Relaxed surfaces of LaTiNbO6 (P212121)

Miller indices refer to the conventional cell with roughly a = 11.0 Å, b = 7.6 Å, c = 5.5 Å. A slab's termination, or an adsorbate's site, needn't be the most stable one. Unless it was free, the lattice is the bulk crystal's, which may come from another functional.

A (221) slab (16 La, 16 Nb, 96 O and 16 Ti atoms), relaxed in r2SCAN with the first 62 atoms held:
144
Lattice="13.2823 0 0 -4.3088 12.6346 0 0 0 27.7874" pbc="T T F"
La 6.607 3.765 11.565
O -0.096 9.188 11.603
O 2.606 2.732 11.848
Ti -1.154 7.552 11.767
O 11 1.244 11.871
Nb 5.558 7.6 11.886
O 6.898 8.974 11.95
Nb 3.302 4.738 12.034
O 7.524 0.319 12.052
O 3.782 6.589 12.137
O -2.19 11.077 12.078
Ti 9.994 4.779 12.165
La 2.165 8.543 12.408
O 0.502 11.735 12.37
La 9.186 9.478 12.634
O 10.935 6.236 12.666
Nb 5.748 0.626 13.048
O 8.235 5.089 13.047
O 0.306 6.911 13.023
O 7.558 11.43 13.005
Ti 12.46 0.499 13.069
O 4.54 9.022 13.105
O -0.133 2.65 13.233
O 4.7 4.114 13.222
Nb -0.792 10.381 13.226
Ti 5.799 10.515 13.193
O -1.844 8.802 13.525
La 9.141 1.559 13.587
O 6.766 2.404 13.638
O 10.499 3.643 13.622
O 2.008 4.703 13.635
O 6.107 6.807 13.637
O 0.712 0.187 14.173
O 4.408 1.389 14.193
O 0.807 9.648 14.175
O 4.858 11.695 14.183
La 2.12 2.235 14.272
O 8.7 7.658 14.31
Ti 7.641 6.022 14.473
O 11.402 1.202 14.554
Nb 1.071 6.07 14.592
O 2.205 12.349 14.578
Nb 12.098 3.208 14.74
O 2.412 7.444 14.656
O -0.705 5.059 14.843
O 6.605 9.547 14.785
O -1.272 11.424 14.759
Ti 5.507 3.249 14.872
La -2.322 7.013 15.114
O 9.298 10.205 15.077
La 4.699 7.948 15.34
O 6.448 4.705 15.372
O 9.101 5.381 15.729
O 3.071 9.9 15.711
O 3.748 3.559 15.753
O 0.054 7.492 15.812
Ti 3.665 11.603 15.775
Nb -3.048 11.73 15.755
O 8.663 1.12 15.939
O 0.214 2.583 15.928
Nb 8.003 8.851 15.933
Ti 1.312 8.985 15.9
O 7.7 5.695 8.085
O 10.482 7.615 8.265
O 1.726 9.851 8.3
O 0.235 5.072 8.548
O 9.811 3.401 8.77
La 11.105 5.224 8.751
O 4.362 10.69 8.976
O 8.085 8.516 9.141
O -1.967 10.46 9.055
Ti 3.057 9.306 9.248
O 2.281 2.598 9.282
Nb 10.096 9.079 9.272
O 12.006 1.943 9.402
Nb 7.892 6.615 9.525
O 2.132 12.583 9.488
O 9.272 0.656 9.69
Ti 1.025 6.188 9.667
O 2.223 7.607 9.731
La 0.375 11.051 9.804
La 6.503 10.327 9.869
Nb 10.338 2.243 10.142
O 3.055 0.237 10.189
O -0.658 6.789 10.244
O 4.922 8.39 10.284
O 9.034 10.664 10.269
Nb 3.65 12.119 10.349
Ti 3.525 2.177 10.389
O 9.312 5.846 10.432
O 4.308 4.095 10.554
Ti -2.833 11.991 10.615
La 0.328 2.964 10.678
O 6.516 6.204 10.843
O 2.552 10.248 10.778
O 11.305 4.078 10.911
O 1.603 5.119 10.989
O -2.745 8.399 10.957
O 0.463 0.562 11.431
O 5.273 1.717 11.458
O 8.909 3.093 11.468
O 5.239 11.145 11.54
O 6.964 7.234 16.191
La 4.668 0.115 16.299
O 2.293 0.773 16.314
O 1.689 5.402 16.31
O 5.976 2.128 16.389
O 10.758 3.206 16.449
O 9.635 8.109 16.808
O 0.426 10.267 16.935
O 5.273 11.366 16.928
O 8.88 12.234 16.983
O 4.195 6.389 17.128
La 11.108 0.918 17.231
O -2.333 10.593 17.236
O 2.63 12.374 17.248
Ti 3.29 4.375 17.289
Nb 9.731 4.623 17.258
Nb 7.717 1.58 17.412
O 11.265 5.768 17.427
O 2.094 8.114 17.432
O 7.287 9.478 17.607
O 8.106 3.564 17.701
Ti 1.048 1.839 17.794
La 6.431 5.477 18.009
La 0.43 6.306 17.992
O 1.937 3.437 18.102
Ti -0.952 9.827 18.193
O 4.716 4.057 18.279
O -0.612 1.937 18.447
Nb 5.849 10.405 18.396
Ti 10.119 7.523 18.513
O -1.248 8.017 18.54
O 9.03 1.194 18.591
O 8.994 5.956 18.607
Nb 3.664 7.397 18.715
O 4.391 9.307 18.872
O 1.704 0.635 18.962
La -3.612 11.365 19.219
O 6.815 11.563 19.371
O 2.336 6.418 19.472
O 5.228 6.831 19.489
O 9.555 8.825 19.462
O -1.231 10.717 19.607

A (011) slab (12 La, 12 Nb, 72 O and 12 Ti atoms), relaxed in r2SCAN:
108
Lattice="9.3289 0 0 0 10.9985 0 0 0 29.6575" pbc="T T F"
O 9.128 2.324 7.876
O 4.436 3.141 7.995
O 7.417 5.15 8.067
O 2.818 0.242 8.475
Nb 8.431 3.772 8.721
Ti 3.735 1.757 8.851
La 5.211 4.927 9.212
O 7.493 0.158 9.34
La 0.69 0.519 9.31
O 2.794 5.31 9.337
O 2.202 2.437 9.697
O 6.907 3.114 9.673
O 0.687 7.154 9.692
O 5.442 9.355 9.692
O 4.947 1.272 10.141
O 0.253 4.346 10.062
Nb 2.344 6.92 10.348
Ti 7.011 9.462 10.366
Nb 6.926 1.409 10.628
Ti 2.254 3.95 10.69
O 4.414 6.929 10.705
O 9.097 9.579 10.714
O 8.704 1.642 11.249
O 4.016 3.883 11.236
O 6.979 7.781 11.23
O 2.334 8.735 11.152
La 4.033 10.388 11.323
La 8.621 6.097 11.46
O 6.372 5.173 11.591
O 1.69 0.323 11.678
O 6.548 10.678 11.712
O 1.836 5.828 11.756
Ti 5.442 7.105 12.209
O 6.209 2.285 12.347
O 1.516 3.224 12.307
Nb 0.814 9.494 12.257
Ti 0.758 1.632 12.812
Nb 5.439 3.977 12.786
O 0.091 7.877 12.994
O 4.725 8.602 12.985
O 4.521 5.77 13.363
O 9.153 10.737 13.403
O 4.415 0.302 13.612
O 9.061 5.226 13.729
O 2.256 9.454 13.821
O 6.942 7.046 13.852
La 6.884 0.522 14.04
O 8.656 2.352 13.998
O 3.945 3.199 13.967
La 2.162 4.997 14.032
O 1.843 1.375 14.309
O 6.532 4.161 14.318
Ti 3.939 9.341 14.63
Nb 8.621 7.04 14.736
Nb 3.775 1.541 14.922
Ti 8.457 3.842 15.028
O 1.225 6.874 15.349
O 5.864 9.66 15.339
La 5.512 6.021 15.618
La 0.906 10.496 15.625
O 3.74 7.852 15.66
O 8.451 8.698 15.691
O 5.454 1.547 15.805
O 0.811 3.954 15.837
O 3.335 10.726 15.929
O 7.981 5.801 16.045
O 7.875 0.271 16.294
O 3.243 5.238 16.254
O 2.977 2.378 16.664
O 7.672 3.103 16.672
Ti 2.309 7.132 16.845
Nb 6.958 9.476 16.871
O 6.188 7.784 17.31
Ti 6.954 1.606 17.449
Nb 2.254 3.995 17.4
O 1.552 8.723 17.35
O 1.232 0.329 17.902
O 5.848 5.179 17.946
O 1.378 5.823 17.98
O 6.025 10.673 18.066
La 3.775 0.598 18.198
La 8.364 4.889 18.334
O 5.417 2.282 18.428
O 3.693 7.141 18.408
O 8.38 9.383 18.421
O 0.733 3.236 18.506
O 3.299 4.08 18.944
O 7.982 1.43 18.953
Nb 5.471 6.908 19.03
Ti 0.814 9.449 18.967
Nb 0.723 1.421 19.31
Ti 5.386 3.962 19.292
O 7.45 6.771 19.516
O 2.814 9.845 19.595
O 2.38 1.655 19.965
O 6.954 3.856 19.966
O 0.865 7.936 19.961
O 5.489 8.613 19.985
O 4.904 5.657 20.318
La 2.377 6.018 20.348
O 0.274 10.809 20.321
La 7.185 10.426 20.445
Ti 8.661 7.257 20.806
Nb 3.965 9.271 20.936
O 0.249 5.742 21.183
O 4.979 10.649 21.591
O 7.96 8.64 21.663
O 3.268 7.824 21.781

A (101) slab (12 La, 12 Nb, 72 O and 12 Ti atoms), relaxed in r2SCAN:
108
Lattice="7.5651 0 0 0 12.2786 0 0 0 30.3113" pbc="T T F"
O 4.115 4.165 8.224
O 7.163 4.195 8.26
La 5.626 8.489 8.275
La 5.703 2.399 8.486
O 5.708 12.012 8.648
O 4.033 7.079 8.931
O 7.269 7.077 9.028
O 3.635 1.373 9.323
O 7.238 9.797 9.339
O 0.158 1.405 9.355
O 4.138 9.843 9.407
O 1.903 11.503 9.442
Ti 3.909 11.659 9.498
Nb 7.564 11.742 9.505
Ti 7.487 5.215 9.616
O 1.852 5.348 9.648
Nb 3.739 5.305 9.579
O 1.954 8.495 10.218
O 5.642 5.167 10.356
Nb 0.213 8.223 10.664
O 5.678 2.077 10.859
O 5.654 8.191 10.912
Ti 3.763 8.295 10.856
O 0.315 3.781 11.119
O 3.408 3.776 11.114
Nb 3.665 1.952 11.164
Ti 0.024 2.057 11.25
O 7.3 11.905 11.298
O 4.078 11.972 11.256
O 3.533 6.568 11.534
O 1.873 1.387 11.596
O 0.256 6.564 11.59
O 0.374 9.32 12.3
O 3.431 9.284 12.363
La 1.936 11.265 12.405
La 1.859 5.089 12.644
La 5.648 6.036 12.593
O 4.177 1.75 13.121
O 7.181 1.793 13.122
La 5.698 12.014 13.217
O 5.671 9.606 13.828
O 4.065 4.636 13.881
O 7.29 4.606 13.947
O 1.905 3.019 14.217
O 0.273 11.277 14.192
O 3.524 11.33 14.179
O 7.147 7.271 14.342
Ti 3.863 9.061 14.26
Nb 7.512 9.125 14.251
O 4.208 7.3 14.416
Ti 7.454 2.777 14.648
Nb 3.752 2.896 14.637
O 1.898 8.969 14.603
O 1.907 5.921 15.035
O 5.689 2.718 15.277
Nb 7.534 5.742 15.674
Ti 3.672 5.862 15.664
O 5.681 11.948 15.708
O 0.425 1.339 15.896
O 3.365 1.367 15.969
O 5.688 5.619 16.095
O 4.056 9.64 16.12
O 7.306 9.587 16.132
Nb 3.73 11.792 16.061
Ti 0.08 11.856 16.052
O 0.283 4.002 16.431
O 3.507 4.033 16.364
O 1.888 11.311 16.483
La 1.916 8.903 17.095
O 3.398 6.846 17.189
O 0.395 6.888 17.19
La 1.866 2.602 17.718
La 5.642 3.55 17.667
La 5.718 9.652 17.906
O 7.214 11.633 17.948
O 4.157 11.597 18.011
O 4.039 2.075 18.722
O 5.656 7.251 18.716
O 7.315 2.071 18.777
O 3.517 9.012 19.013
Ti 3.807 6.581 19.062
Nb 7.447 6.686 19.147
O 0.295 8.946 19.056
O 4.098 4.857 19.193
O 7.191 4.863 19.198
O 1.871 0.447 19.4
Ti 7.546 0.344 19.456
O 1.896 6.561 19.452
Nb 3.995 0.415 19.647
O 1.859 3.472 19.956
O 5.737 0.144 20.093
O 5.635 3.291 20.663
Nb 7.521 3.334 20.732
Ti 3.705 3.424 20.695
Nb 3.781 9.175 20.807
Ti 0.127 9.258 20.814
O 5.686 9.414 20.869
O 0.355 11.074 20.904
O 3.94 7.234 20.956
O 7.417 7.266 20.988
O 3.455 11.12 20.972
O 3.486 1.562 21.284
O 0.251 1.56 21.38
O 1.925 8.905 21.663
La 1.92 6.24 21.826
La 1.843 0.149 22.036
O 3.38 4.443 22.051
O 0.332 4.474 22.087

A (021) slab (16 La, 16 Nb, 96 O and 16 Ti atoms), relaxed in r2SCAN:
144
Lattice="10.9985 0 0 0 13.2823 0 0 0 29.3897" pbc="T T F"
O 6.961 11.381 8
O 3.964 11.891 8.426
O 5.127 9.238 8.488
O 5.513 2.412 8.593
O 2.008 9.76 8.832
La 5.637 13.115 8.979
O 8.546 4.34 9.144
O 2.471 2.416 9.158
Nb 6.769 10.028 9.211
Ti 3.525 10.353 9.319
Ti 7.013 3.466 9.383
O 9.584 7.075 9.387
Nb 3.971 3.314 9.543
La 4.751 7.1 9.476
O 3.229 5.074 9.737
O 1.798 7.203 9.676
O 0.289 4.675 9.816
O 5.807 4.747 9.755
O 8.728 10.413 9.871
O 6.835 8.23 10.242
La 0.108 8.763 10.169
Ti 9.44 5.639 10.325
O 5.878 11.062 10.402
O 0.221 11.189 10.402
Nb 1.513 5.751 10.748
O 7.913 13.179 10.684
La 0.559 2.447 10.841
O 3.865 8.81 10.831
Nb 9.418 11.919 10.827
O 3.034 11.413 10.912
O 7.131 2.624 10.953
O 10.717 0.185 11.143
O 4.227 2.897 11.295
Ti 1.518 12.328 11.271
O 5.234 0.322 11.391
O 2.352 0.794 11.545
O 7.937 6.039 11.497
O 10.887 6.507 11.576
O 9.68 3.794 11.794
O 5.184 6.658 11.785
Ti 7.19 7.708 12.002
O 1.703 4.182 12.155
Nb 7.036 0.876 12.271
La 6.018 4.445 12.287
O 2.415 6.897 12.342
O 8.597 8.746 12.427
Ti 3.874 1.226 12.509
Nb 3.967 7.984 12.558
La 4.964 11.295 12.58
O 9.324 11.429 12.568
O 0.345 9.17 12.843
O 5.778 8.943 12.902
O 1.293 11.9 12.978
O 8.69 1.497 13.063
O 5.828 2.041 13.25
O 0.322 2.228 13.347
O 3.18 9.715 13.286
O 6.886 12.712 13.423
Nb 9.468 3.315 13.529
O 3.17 2.528 13.803
O 3.968 13.214 13.793
Ti 1.659 3.54 13.906
O 7.834 4.182 13.936
Ti 9.307 9.751 13.863
La 10.491 13.269 13.909
O 7.006 6.821 14.018
La 0.482 6.858 13.976
Nb 1.459 10.108 14.049
O 10.743 4.552 14.331
O 4.133 7.371 14.486
O 5.182 4.76 14.568
O 2.336 5.216 14.691
O 7.835 10.398 14.698
O 10.681 10.855 14.822
O 9.632 8.243 14.904
O 5.244 11.063 15.059
Nb 6.958 5.507 15.34
O 1.506 8.794 15.372
La 5.981 8.757 15.414
La 4.992 2.346 15.48
Ti 3.808 5.864 15.527
O 2.335 11.433 15.454
Ti 7.158 12.075 15.484
O 9.467 2.401 15.597
O 8.669 13.086 15.586
Nb 3.969 12.3 15.861
O 5.822 0.105 16.043
O 1.387 2.903 15.967
O 0.329 0.292 16.14
O 8.679 5.9 16.104
O 3.191 0.836 16.327
O 6.792 3.714 16.411
O 5.844 6.445 16.547
O 0.279 6.671 16.487
O 3.825 4.186 16.822
La 10.463 4.32 16.81
Nb 9.466 7.63 16.832
Ti 9.373 1.107 16.88
O 3.097 6.868 16.962
O 7.914 8.718 17.048
Nb 1.537 1.456 17.119
La 0.519 11.17 17.103
O 7.202 11.432 17.234
Ti 1.69 7.906 17.388
O 10.683 8.957 17.604
O 4.18 11.821 17.596
O 7.852 1.538 17.845
O 5.388 9.108 17.813
O 2.438 9.576 17.893
O 10.733 2.01 17.999
Ti 7.018 3.287 18.119
O 9.726 12.718 18.095
O 5.218 2.147 18.247
O 1.632 12.991 18.437
O 8.533 4.202 18.477
La 6.058 13.168 18.548
Nb 3.919 3.696 18.563
O 9.365 6.805 18.559
Nb 7.013 9.864 18.642
O 2.414 2.436 18.706
O 5.72 4.426 18.988
O 0.378 4.553 18.988
O 1.336 7.384 19.147
Ti 3.941 9.976 19.064
La 5.608 6.851 19.221
O 3.229 5.201 19.519
O 0.308 10.867 19.635
O 5.788 10.94 19.573
O 7.298 8.412 19.713
O 8.728 10.541 19.653
Nb 9.47 12.3 19.847
La 10.25 8.515 19.914
O 4.085 8.54 20.003
Ti 1.513 12.149 20.007
Ti 9.024 5.261 20.071
Nb 1.269 5.587 20.179
O 3.047 11.275 20.246
O 7.971 13.199 20.232
La 0.137 2.5 20.411
O 7.508 5.855 20.557
O 0.014 13.202 20.797
O 10.626 6.377 20.902
O 9.463 3.724 20.964
O 1.462 4.234 21.389
